Relaxed crystal structures

BaCrTe2 (Pmmn), relaxed in r2SCAN+rVV10:
{"group": "Pmmn", "origin": 2, "cell": {"a": 4.668, "b": 5.424, "c": 10.449}, "sites": [["Ba", "2a", 0.25, 0.25, 0.1851], ["Cr", "2a", 0.25, 0.25, 0.5948], ["Te", "2a", 0.25, 0.25, 0.8558], ["Te", "2b", 0.25, 0.75, 0.5483]]}

BaCrTe2 (Cmcm), relaxed in r2SCAN+rVV10:
{"group": "Cmcm", "cell": {"a": 7.861, "b": 11.934, "c": 5.873}, "sites": [["Ba", "4c", 0, 0.3574, 0.25], ["Cr", "4a", 0, 0, 0], ["Te", "8g", 0.2408, 0.1104, 0.25]]}

Na2CrAs (Cmcm), relaxed in r2SCAN+rVV10:
{"group": "Cmcm", "cell": {"a": 8.864, "b": 7.71, "c": 5.251}, "sites": [["Na", "8g", 0.3279, 0.1394, 0.25], ["Cr", "4a", 0, 0, 0], ["As", "4c", 0, 0.2806, 0.25]]}

K2CrAs (Cmcm), relaxed in r2SCAN+rVV10:
{"group": "Cmcm", "cell": {"a": 10.096, "b": 8.247, "c": 5.683}, "sites": [["K", "8g", 0.3306, 0.1358, 0.25], ["Cr", "4a", 0, 0, 0], ["As", "4c", 0, 0.2559, 0.25]]}

MnCrTe2 (P42/mmc), relaxed in r2SCAN+rVV10:
{"group": "P4_2/mmc", "cell": {"a": 4.154, "c": 14.064}, "sites": [["Cr", "2b", 0.5, 0.5, 0], ["Mn", "2e", 0, 0, 0.25], ["Te", "4i", 0, 0.5, 0.1286]]}

AlCrTe2 (I-42d), relaxed in r2SCAN+rVV10:
{"group": "I-42d", "cell": {"a": 6.309, "c": 11.995}, "sites": [["Cr", "4a", 0, 0, 0], ["Al", "4b", 0, 0, 0.5], ["Te", "8d", 0.2656, 0.25, 0.125]]}

SrCrTe2 (Cmcm), relaxed in r2SCAN+rVV10:
{"group": "Cmcm", "cell": {"a": 7.712, "b": 11.287, "c": 5.843}, "sites": [["Sr", "4c", 0, 0.3617, 0.25], ["Cr", "4a", 0, 0, 0], ["Te", "8g", 0.2466, 0.1162, 0.25]]}

BaCrTe2 (Cmcm), relaxed in r2SCAN+rVV10:
{"group": "Cmcm", "cell": {"a": 4.67, "b": 23.175, "c": 5.355}, "sites": [["Ba", "4c", 0, 0.3326, 0.25], ["Cr", "4c", 0, 0.0653, 0.25], ["Te", "4c", 0, 0.1828, 0.25], ["Te", "4c", 0, 0.9479, 0.25]]}
